Relaxed structures from a DFT study of Sb on Ge's site next to a vacancy of Ge in Ge (Fd-3m)

They can include metastable forms and reference structures, such as a clean host or a free molecule. Learned potentials proposed many of the starting structures, and made any amorphous part.

A periodic cell (Ge214Sb, net moment 1 μB), relaxed in HSE06:
215
Lattice="-16.9712 0.0001 0 -0.0001 16.9732 0 0 0 -16.9735" pbc="T T T"
Ge -16.259 0.698 -16.282
Ge -10.602 0.706 -16.265
Ge -4.946 0.714 -16.266
Ge -13.428 3.536 -16.274
Ge -7.772 3.542 -16.263
Ge -2.111 3.547 -16.256
Ge -16.257 6.363 -16.269
Ge -10.598 6.369 -16.266
Ge -13.443 9.192 -16.259
Ge -16.267 12.017 -16.261
Ge -10.603 12.016 -16.264
Ge -13.433 14.844 -16.269
Ge -7.775 14.849 -16.262
Ge -2.12 14.844 -16.261
Ge -4.933 6.375 -16.245
Ge -7.73 9.189 -16.22
Ge -2.111 9.188 -16.248
Ge -4.941 12.008 -16.248
Ge -12.011 2.125 -14.854
Ge -0.701 2.107 -14.866
Ge -14.843 4.944 -14.859
Ge -12.018 7.779 -14.853
Ge -14.843 16.266 -14.859
Ge -3.533 16.269 -14.856
Ge -6.36 2.126 -14.848
Ge -9.178 4.962 -14.848
Ge -3.525 4.961 -14.831
Ge -6.276 7.793 -14.766
Ge -0.696 7.763 -14.841
Ge -14.865 10.604 -14.837
Ge -9.183 10.602 -14.847
Ge -3.517 10.6 -14.818
Ge -12.02 13.43 -14.85
Ge -6.357 13.432 -14.848
Ge -0.701 13.429 -14.837
Ge -9.189 16.264 -14.848
Ge -16.243 3.501 -13.459
Ge -13.42 0.698 -13.442
Ge -7.775 0.711 -13.435
Ge -2.119 0.706 -13.44
Ge -10.597 3.544 -13.436
Ge -4.94 3.54 -13.431
Ge -13.433 6.363 -13.444
Ge -7.754 6.376 -13.424
Ge -2.103 6.371 -13.397
Ge -16.297 9.198 -13.405
Ge -10.604 9.191 -13.435
Ge -13.441 12.017 -13.434
Ge -7.761 12.007 -13.435
Ge -2.1 11.996 -13.397
Ge -10.596 14.839 -13.435
Ge -16.261 14.856 -13.44
Ge -4.949 14.86 -13.443
Ge -4.783 9.167 -13.282
Ge -0.675 4.91 -12.055
Ge -14.836 2.107 -12.029
Ge -9.18 2.135 -12.021
Ge -3.529 2.12 -12.021
Ge -12.019 4.955 -12.026
Ge -6.326 4.976 -12.015
Ge -14.861 7.763 -12.035
Ge -9.182 7.785 -12.017
Ge -12.026 10.601 -12.023
Ge -6.329 10.598 -12.014
Ge -14.865 13.429 -12.029
Ge -9.181 13.422 -12.019
Ge -3.534 13.444 -12.033
Ge -12.012 16.257 -12.024
Ge -6.363 16.267 -12.022
Ge -0.707 16.266 -12.024
Ge -0.817 10.487 -11.914
Ge -3.197 7.85 -11.748
Ge -16.261 0.706 -10.611
Ge -10.609 0.719 -10.61
Ge -4.95 0.709 -10.609
Ge -13.445 3.547 -10.619
Ge -2.117 3.541 -10.613
Ge -7.758 3.555 -10.604
Ge -16.304 6.371 -10.626
Ge -10.606 6.37 -10.61
Ge -4.872 6.399 -10.607
Ge -13.454 9.189 -10.619
Ge -7.76 9.194 -10.602
Ge -16.305 11.996 -10.63
Ge -10.608 12.015 -10.61
Ge -4.981 12.078 -10.606
Ge -13.441 14.844 -10.61
Ge -7.787 14.86 -10.608
Ge -2.122 14.853 -10.608
Ge -0.982 7.85 -9.532
Sb -3.289 10.419 -9.44
Ge -12.029 2.135 -9.198
Ge -6.372 2.113 -9.192
Ge -0.709 2.12 -9.201
Ge -3.553 4.922 -9.177
Ge -14.87 4.961 -9.205
Ge -9.191 4.956 -9.196
Ge -12.029 7.784 -9.204
Ge -6.344 7.768 -9.197
Ge -14.884 10.6 -9.212
Ge -9.19 10.604 -9.196
Ge -12.032 13.424 -9.199
Ge -0.697 13.444 -9.196
Ge -6.382 13.464 -9.169
Ge -14.845 16.269 -9.197
Ge -9.208 16.268 -9.192
Ge -3.535 16.27 -9.195
Ge -2.122 6.399 -7.857
Ge -16.42 9.167 -7.946
Ge -13.436 0.714 -7.784
Ge -7.794 0.708 -7.777
Ge -2.121 0.709 -7.779
Ge -16.27 3.54 -7.79
Ge -10.614 3.547 -7.784
Ge -4.962 3.512 -7.768
Ge -13.457 6.375 -7.797
Ge -7.773 6.365 -7.781
Ge -10.61 9.192 -7.785
Ge -4.96 9.198 -7.77
Ge -13.454 12.008 -7.788
Ge -7.79 12.027 -7.776
Ge -10.621 14.845 -7.782
Ge -16.258 14.86 -7.781
Ge -4.959 14.877 -7.77
Ge -2.124 12.078 -7.748
Ge -14.936 7.793 -6.453
Ge -14.854 2.126 -6.369
Ge -9.202 2.131 -6.364
Ge -3.537 2.113 -6.357
Ge -6.365 4.948 -6.365
Ge -12.033 4.964 -6.372
Ge -0.715 4.976 -6.403
Ge -9.189 7.783 -6.37
Ge -3.533 7.768 -6.386
Ge -12.032 10.603 -6.374
Ge -6.367 10.626 -6.363
Ge -0.716 10.598 -6.401
Ge -14.854 13.432 -6.372
Ge -9.204 13.438 -6.36
Ge -12.027 16.267 -6.368
Ge -6.376 16.28 -6.353
Ge -0.708 16.267 -6.366
Ge -3.561 13.464 -6.348
Ge -16.267 0.711 -4.954
Ge -10.611 0.709 -4.953
Ge -13.439 3.542 -4.957
Ge -2.126 3.555 -4.971
Ge -16.278 6.376 -4.975
Ge -10.609 6.371 -4.956
Ge -4.948 6.365 -4.956
Ge -13.482 9.189 -4.999
Ge -7.777 9.196 -4.952
Ge -2.128 9.194 -4.969
Ge -16.267 12.007 -4.969
Ge -13.44 14.849 -4.954
Ge -4.953 0.708 -4.935
Ge -7.782 3.54 -4.947
Ge -10.618 12.017 -4.95
Ge -4.953 12.027 -4.939
Ge -7.784 14.85 -4.945
Ge -2.122 14.86 -4.942
Ge -14.854 4.962 -3.551
Ge -12.04 7.784 -3.559
Ge -12.024 2.124 -3.54
Ge -6.365 2.131 -3.527
Ge -0.709 2.135 -3.549
Ge -9.195 4.957 -3.534
Ge -3.534 4.956 -3.538
Ge -6.359 7.783 -3.54
Ge -0.713 7.785 -3.546
Ge -14.855 10.602 -3.546
Ge -9.195 10.608 -3.534
Ge -3.534 10.604 -3.539
Ge -12.026 13.437 -3.536
Ge -6.369 13.438 -3.525
Ge -0.712 13.422 -3.548
Ge -14.854 16.264 -3.54
Ge -9.195 16.269 -3.534
Ge -3.537 16.268 -3.521
Ge -13.436 0.706 -2.127
Ge -7.776 0.708 -2.118
Ge -2.12 0.719 -2.12
Ge -16.265 3.544 -2.132
Ge -10.605 3.537 -2.124
Ge -4.946 3.547 -2.115
Ge -13.436 6.369 -2.131
Ge -7.773 6.371 -2.119
Ge -2.12 6.37 -2.123
Ge -16.266 9.191 -2.125
Ge -10.609 9.191 -2.12
Ge -4.945 9.192 -2.119
Ge -13.438 12.016 -2.126
Ge -7.78 12.017 -2.111
Ge -2.12 12.015 -2.121
Ge -16.266 14.839 -2.132
Ge -4.948 14.845 -2.108
Ge -10.608 14.851 -2.121
Ge -14.848 2.125 -0.717
Ge -9.189 2.124 -0.705
Ge -3.532 2.135 -0.7
Ge -12.016 4.955 -0.713
Ge -6.357 4.964 -0.696
Ge -0.704 4.955 -0.71
Ge -14.848 7.779 -0.71
Ge -9.17 7.784 -0.689
Ge -3.526 7.784 -0.699
Ge -12.025 10.605 -0.704
Ge -6.356 10.603 -0.697
Ge -0.708 10.601 -0.703
Ge -14.852 13.43 -0.709
Ge -9.193 13.437 -0.703
Ge -3.531 13.424 -0.696
Ge -12.021 16.266 -0.708
Ge -6.361 16.267 -0.702
Ge -0.706 16.257 -0.717

A periodic cell (Ge214Sb, charge -3), relaxed in HSE06:
215
Lattice="-16.9712 0.0001 0 -0.0001 16.9732 0 0 0 -16.9735" pbc="T T T"
Ge -16.278 0.69 -16.28
Ge -10.607 0.703 -16.269
Ge -4.947 0.691 -16.269
Ge -13.44 3.536 -16.269
Ge -7.775 3.535 -16.268
Ge -2.121 3.534 -16.271
Ge -16.266 6.383 -16.268
Ge -10.608 6.369 -16.268
Ge -4.937 6.372 -16.268
Ge -13.452 9.197 -16.269
Ge -7.772 9.207 -16.268
Ge -2.042 9.285 -16.34
Ge -16.341 11.961 -16.343
Ge -10.609 12.024 -16.271
Ge -4.859 12.102 -16.34
Ge -13.453 14.838 -16.28
Ge -7.761 14.849 -16.268
Ge -2.183 14.774 -16.343
Ge -12.023 2.12 -14.855
Ge -6.357 2.115 -14.858
Ge -0.707 2.114 -14.857
Ge -14.857 4.955 -14.859
Ge -9.191 4.953 -14.854
Ge -3.533 4.951 -14.85
Ge -12.028 7.787 -14.858
Ge -6.358 7.786 -14.853
Ge -0.73 7.808 -14.879
Ge -14.881 10.63 -14.883
Ge -9.193 10.611 -14.85
Ge -3.535 10.609 -14.9
Ge -12.029 13.438 -14.857
Ge -6.335 13.415 -14.879
Ge -0.707 13.438 -14.9
Ge -3.514 16.235 -14.883
Ge -14.856 16.26 -14.857
Ge -9.189 16.259 -14.859
Ge -2.128 0.693 -13.451
Ge -16.267 9.197 -13.453
Ge -4.934 9.21 -13.453
Ge -13.449 12.017 -13.451
Ge -2.121 12.023 -13.472
Ge -16.278 14.837 -13.454
Ge -4.947 14.849 -13.453
Ge -13.441 0.702 -13.442
Ge -7.776 0.703 -13.441
Ge -16.268 3.536 -13.441
Ge -10.607 3.536 -13.44
Ge -4.947 3.533 -13.439
Ge -13.44 6.368 -13.441
Ge -7.774 6.369 -13.44
Ge -2.114 6.376 -13.447
Ge -10.61 9.197 -13.439
Ge -7.768 12.031 -13.447
Ge -10.608 14.848 -13.441
Ge -14.853 2.119 -12.025
Ge -9.191 2.119 -12.025
Ge -3.53 2.116 -12.028
Ge -12.024 4.952 -12.025
Ge -6.361 4.952 -12.024
Ge -0.71 4.954 -12.026
Ge -14.856 7.787 -12.029
Ge -9.192 7.783 -12.024
Ge -3.535 7.785 -12.03
Ge -12.027 10.614 -12.028
Ge -6.359 10.609 -12.03
Ge -0.712 10.616 -12.038
Ge -14.855 13.438 -12.03
Ge -9.189 13.434 -12.026
Ge -3.528 13.432 -12.038
Ge -12.024 16.263 -12.025
Ge -6.357 16.26 -12.029
Ge -0.707 16.261 -12.03
Ge -16.267 0.703 -10.608
Ge -10.607 0.705 -10.608
Ge -4.947 0.705 -10.612
Ge -13.438 3.536 -10.608
Ge -7.776 3.536 -10.608
Ge -2.119 3.534 -10.611
Ge -16.266 6.369 -10.609
Ge -10.607 6.368 -10.608
Ge -4.945 6.369 -10.61
Ge -13.438 9.197 -10.612
Ge -7.775 9.199 -10.61
Ge -2.119 9.2 -10.612
Ge -16.27 12.024 -10.61
Ge -10.609 12.025 -10.611
Ge -4.944 12.025 -10.612
Ge -13.44 14.848 -10.608
Ge -7.775 14.85 -10.609
Ge -2.121 14.846 -10.61
Ge -12.024 2.119 -9.192
Ge -6.361 2.12 -9.193
Ge -0.71 2.118 -9.19
Ge -14.852 4.953 -9.192
Ge -9.192 4.952 -9.193
Ge -3.532 4.95 -9.194
Ge -12.023 7.783 -9.193
Ge -6.361 7.783 -9.193
Ge -0.705 7.787 -9.19
Ge -14.849 10.612 -9.194
Ge -9.193 10.612 -9.194
Ge -3.527 10.617 -9.188
Ge -12.025 13.434 -9.19
Ge -6.356 13.439 -9.19
Ge -0.71 13.435 -9.182
Ge -14.857 16.259 -9.189
Ge -9.191 16.264 -9.192
Ge -3.533 16.267 -9.194
Ge -13.439 0.703 -7.777
Ge -7.774 0.704 -7.775
Ge -2.113 0.697 -7.769
Ge -16.266 3.535 -7.775
Ge -10.607 3.536 -7.777
Ge -4.945 3.534 -7.776
Ge -13.439 6.37 -7.775
Ge -7.776 6.368 -7.777
Ge -2.121 6.368 -7.776
Ge -16.266 9.207 -7.772
Ge -10.609 9.199 -7.776
Ge -4.946 9.198 -7.777
Ge -13.446 12.031 -7.769
Ge -7.776 12.023 -7.776
Ge -2.121 12.023 -7.752
Ge -16.266 14.85 -7.761
Ge -10.608 14.85 -7.775
Ge -4.937 14.849 -7.772
Ge -14.856 2.116 -6.357
Ge -9.192 2.12 -6.361
Ge -3.534 2.114 -6.359
Ge -12.023 4.952 -6.361
Ge -6.36 4.951 -6.361
Ge -0.705 4.954 -6.357
Ge -14.851 7.786 -6.358
Ge -9.192 7.783 -6.361
Ge -3.531 7.786 -6.358
Ge -12.029 10.61 -6.359
Ge -6.357 10.613 -6.358
Ge -9.189 13.439 -6.357
Ge -12.028 16.26 -6.357
Ge -6.358 16.264 -6.358
Ge -0.678 10.628 -6.334
Ge -14.877 13.415 -6.336
Ge -3.516 13.467 -6.334
Ge -0.73 16.239 -6.336
Ge -16.267 0.691 -4.947
Ge -10.61 0.705 -4.947
Ge -4.933 0.691 -4.934
Ge -13.438 3.533 -4.947
Ge -7.775 3.534 -4.945
Ge -2.119 3.532 -4.944
Ge -16.267 6.372 -4.937
Ge -10.609 6.369 -4.945
Ge -4.946 6.367 -4.946
Ge -13.452 9.21 -4.934
Ge -7.777 9.198 -4.946
Ge -2.11 9.195 -4.949
Ge -10.611 12.025 -4.944
Ge -4.949 12.035 -4.949
Ge -16.338 12.102 -4.859
Ge -13.452 14.849 -4.947
Ge -7.771 14.849 -4.937
Ge -2.042 14.778 -4.859
Ge -12.027 2.116 -3.53
Ge -6.359 2.114 -3.535
Ge -0.712 2.107 -3.528
Ge -9.193 4.95 -3.532
Ge -14.849 4.951 -3.533
Ge -3.527 4.956 -3.527
Ge -12.029 7.785 -3.535
Ge -6.358 7.786 -3.531
Ge -0.678 7.81 -3.516
Ge -14.898 10.609 -3.535
Ge -9.188 10.617 -3.527
Ge -12.036 13.433 -3.528
Ge -6.334 13.467 -3.516
Ge -14.882 16.234 -3.513
Ge -3.535 16.218 -3.535
Ge -9.193 16.267 -3.533
Sb -3.253 10.891 -3.252
Ge -0.97 13.175 -3.256
Ge -16.342 14.773 -2.183
Ge -13.449 0.693 -2.128
Ge -7.768 0.697 -2.114
Ge -2.121 0.672 -2.121
Ge -16.269 3.535 -2.121
Ge -10.61 3.534 -2.119
Ge -4.944 3.532 -2.119
Ge -13.446 6.376 -2.114
Ge -7.776 6.368 -2.121
Ge -2.121 6.392 -2.121
Ge -10.611 9.2 -2.119
Ge -4.949 9.195 -2.109
Ge -13.47 12.024 -2.121
Ge -7.752 12.023 -2.121
Ge -10.609 14.846 -2.121
Ge -16.338 9.284 -2.042
Ge -4.86 14.778 -2.042
Ge -0.968 10.888 -0.968
Ge -3.256 13.176 -0.969
Ge -14.855 2.115 -0.707
Ge -9.189 2.118 -0.71
Ge -3.528 2.106 -0.712
Ge -12.025 4.954 -0.71
Ge -6.356 4.954 -0.705
Ge -0.71 4.962 -0.71
Ge -14.877 7.808 -0.729
Ge -9.189 7.787 -0.705
Ge -3.516 7.81 -0.677
Ge -12.037 10.616 -0.712
Ge -6.334 10.628 -0.677
Ge -14.898 13.438 -0.706
Ge -9.181 13.435 -0.71
Ge -6.336 16.239 -0.729
Ge -0.707 16.218 -0.706
Ge -12.029 16.261 -0.707

A periodic cell (Ge214Sb, charge -2, net moment 1 μB), relaxed in HSE06:
215
Lattice="-16.9712 0.0001 0 -0.0001 16.9732 0 0 0 -16.9735" pbc="T T T"
Ge -16.264 0.709 -16.266
Ge -10.603 0.704 -16.264
Ge -4.943 0.702 -16.258
Ge -13.433 3.533 -16.269
Ge -7.774 3.537 -16.262
Ge -2.122 3.542 -16.258
Ge -16.257 6.362 -16.267
Ge -10.602 6.368 -16.265
Ge -4.947 6.373 -16.257
Ge -13.43 9.191 -16.272
Ge -7.768 9.197 -16.257
Ge -10.609 12.024 -16.26
Ge -7.768 14.843 -16.258
Ge -13.438 14.854 -16.263
Ge -2.133 9.21 -16.233
Ge -16.272 12.047 -16.242
Ge -4.895 12.004 -16.209
Ge -2.103 14.826 -16.235
Ge -14.849 4.942 -14.853
Ge -12.017 7.782 -14.851
Ge -0.714 7.759 -14.859
Ge -14.834 10.613 -14.868
Ge -12.017 2.122 -14.85
Ge -6.361 2.119 -14.847
Ge -0.709 2.12 -14.847
Ge -9.185 4.957 -14.847
Ge -3.534 4.958 -14.838
Ge -6.345 7.797 -14.834
Ge -9.189 10.612 -14.845
Ge -12.025 13.439 -14.844
Ge -6.345 13.431 -14.841
Ge -0.75 13.382 -14.77
Ge -14.854 16.269 -14.848
Ge -9.186 16.262 -14.848
Ge -3.53 16.253 -14.844
Ge -3.429 10.658 -14.726
Ge -13.435 0.709 -13.437
Ge -7.771 0.701 -13.431
Ge -2.118 0.7 -13.429
Ge -16.271 3.54 -13.43
Ge -10.601 3.537 -13.435
Ge -4.951 3.539 -13.432
Ge -13.435 6.362 -13.445
Ge -7.768 6.374 -13.433
Ge -2.148 6.391 -13.413
Ge -10.611 9.202 -13.431
Ge -4.903 9.191 -13.417
Ge -13.459 12.047 -13.429
Ge -7.765 12.018 -13.427
Ge -16.256 14.838 -13.446
Ge -4.922 14.827 -13.417
Ge -10.606 14.852 -13.435
Sb -16.518 9.453 -13.184
Ge -1.853 11.846 -13.138
Ge -14.854 2.121 -12.021
Ge -9.191 2.117 -12.02
Ge -3.533 2.123 -12.02
Ge -12.021 4.951 -12.023
Ge -6.355 4.963 -12.014
Ge -0.708 4.97 -12.022
Ge -14.843 7.76 -12.016
Ge -9.189 7.788 -12.02
Ge -12.045 10.611 -12.027
Ge -6.333 10.612 -12.016
Ge -14.932 13.382 -11.98
Ge -9.192 13.433 -12.021
Ge -3.475 13.385 -12.046
Ge -0.71 16.243 -12.02
Ge -12.035 16.255 -12.021
Ge -6.351 16.254 -12.021
Ge -3.462 7.859 -11.938
Ge -1.877 9.472 -10.852
Ge -16.564 11.845 -10.876
Ge -16.272 0.7 -10.612
Ge -10.615 0.702 -10.611
Ge -4.952 0.71 -10.605
Ge -13.444 3.542 -10.608
Ge -7.78 3.543 -10.609
Ge -2.121 3.546 -10.608
Ge -16.289 6.391 -10.582
Ge -10.614 6.377 -10.609
Ge -4.925 6.389 -10.62
Ge -13.468 9.21 -10.597
Ge -7.766 9.202 -10.61
Ge -10.618 12.019 -10.612
Ge -4.913 12.022 -10.592
Ge -13.467 14.826 -10.627
Ge -7.775 14.847 -10.605
Ge -2.135 14.839 -10.595
Ge -0.792 7.859 -9.267
Ge -3.471 10.544 -9.259
Ge -14.976 10.658 -9.3
Ge -0.685 13.385 -9.254
Ge -12.027 2.121 -9.197
Ge -6.369 2.125 -9.193
Ge -0.71 2.123 -9.196
Ge -14.863 4.958 -9.196
Ge -9.198 4.958 -9.195
Ge -3.538 4.961 -9.191
Ge -12.034 7.794 -9.197
Ge -6.352 7.782 -9.193
Ge -9.193 10.61 -9.198
Ge -12.043 13.431 -9.202
Ge -6.355 13.428 -9.2
Ge -14.858 16.253 -9.2
Ge -9.198 16.261 -9.196
Ge -3.536 16.27 -9.193
Ge -13.444 0.702 -7.786
Ge -7.782 0.705 -7.78
Ge -2.125 0.71 -7.777
Ge -16.269 3.539 -7.778
Ge -10.612 3.539 -7.782
Ge -4.949 3.539 -7.78
Ge -13.445 6.373 -7.782
Ge -7.777 6.373 -7.784
Ge -2.11 6.389 -7.804
Ge -16.284 9.191 -7.826
Ge -10.612 9.199 -7.781
Ge -4.928 9.212 -7.801
Ge -13.493 12.004 -7.834
Ge -7.776 12.024 -7.781
Ge -2.138 12.022 -7.816
Ge -16.284 14.827 -7.808
Ge -10.617 14.843 -7.786
Ge -4.95 14.851 -7.779
Ge -14.855 2.119 -6.369
Ge -9.195 2.123 -6.367
Ge -3.536 2.125 -6.36
Ge -12.027 4.955 -6.369
Ge -6.364 4.955 -6.365
Ge -0.716 4.963 -6.374
Ge -14.867 7.797 -6.384
Ge -9.194 7.784 -6.366
Ge -3.536 7.782 -6.377
Ge -12.05 10.616 -6.392
Ge -6.355 10.604 -6.374
Ge -0.714 10.612 -6.396
Ge -14.861 13.431 -6.384
Ge -9.197 13.434 -6.368
Ge -3.53 13.429 -6.375
Ge -12.026 16.263 -6.37
Ge -6.365 16.263 -6.365
Ge -0.709 16.254 -6.378
Ge -16.27 0.701 -4.958
Ge -10.61 0.706 -4.953
Ge -13.44 3.537 -4.955
Ge -7.778 3.538 -4.951
Ge -16.268 6.374 -4.96
Ge -10.609 6.368 -4.953
Ge -4.946 6.373 -4.952
Ge -13.445 9.197 -4.961
Ge -7.775 9.199 -4.954
Ge -2.12 9.202 -4.963
Ge -16.275 12.018 -4.963
Ge -10.619 12.02 -4.961
Ge -4.949 12.024 -4.953
Ge -13.443 14.843 -4.961
Ge -2.125 14.847 -4.954
Ge -4.949 0.705 -4.947
Ge -2.121 3.543 -4.949
Ge -7.78 14.848 -4.949
Ge -12.024 2.122 -3.538
Ge -6.362 2.123 -3.533
Ge -0.71 2.117 -3.538
Ge -14.855 4.957 -3.544
Ge -9.193 4.954 -3.536
Ge -3.535 4.958 -3.531
Ge -12.024 7.786 -3.542
Ge -6.363 7.784 -3.535
Ge -0.71 7.788 -3.54
Ge -14.856 10.612 -3.54
Ge -9.19 10.611 -3.539
Ge -3.532 10.61 -3.536
Ge -12.026 13.435 -3.539
Ge -6.361 13.434 -3.532
Ge -0.709 13.433 -3.537
Ge -14.854 16.262 -3.543
Ge -9.193 16.265 -3.536
Ge -3.533 16.261 -3.531
Ge -13.438 0.704 -2.125
Ge -7.776 0.706 -2.118
Ge -2.119 0.702 -2.114
Ge -16.266 3.537 -2.128
Ge -10.607 3.537 -2.122
Ge -4.947 3.539 -2.117
Ge -13.437 6.368 -2.127
Ge -7.776 6.368 -2.12
Ge -2.121 6.377 -2.114
Ge -16.27 9.202 -2.118
Ge -10.603 9.197 -2.125
Ge -4.948 9.199 -2.117
Ge -13.441 12.024 -2.12
Ge -7.768 12.02 -2.109
Ge -2.118 12.019 -2.111
Ge -10.607 14.849 -2.122
Ge -4.944 14.843 -2.112
Ge -16.266 14.852 -2.123
Ge -14.852 2.122 -0.712
Ge -9.19 2.122 -0.705
Ge -3.533 2.121 -0.701
Ge -12.02 4.954 -0.708
Ge -6.36 4.955 -0.701
Ge -0.707 4.951 -0.707
Ge -14.85 7.781 -0.711
Ge -9.187 7.786 -0.704
Ge -3.533 7.794 -0.695
Ge -12.018 10.61 -0.71
Ge -6.337 10.616 -0.678
Ge -0.703 10.611 -0.684
Ge -14.857 13.439 -0.704
Ge -9.19 13.435 -0.703
Ge -3.528 13.431 -0.686
Ge -12.022 16.264 -0.707
Ge -6.359 16.262 -0.702
Ge -0.709 16.255 -0.694
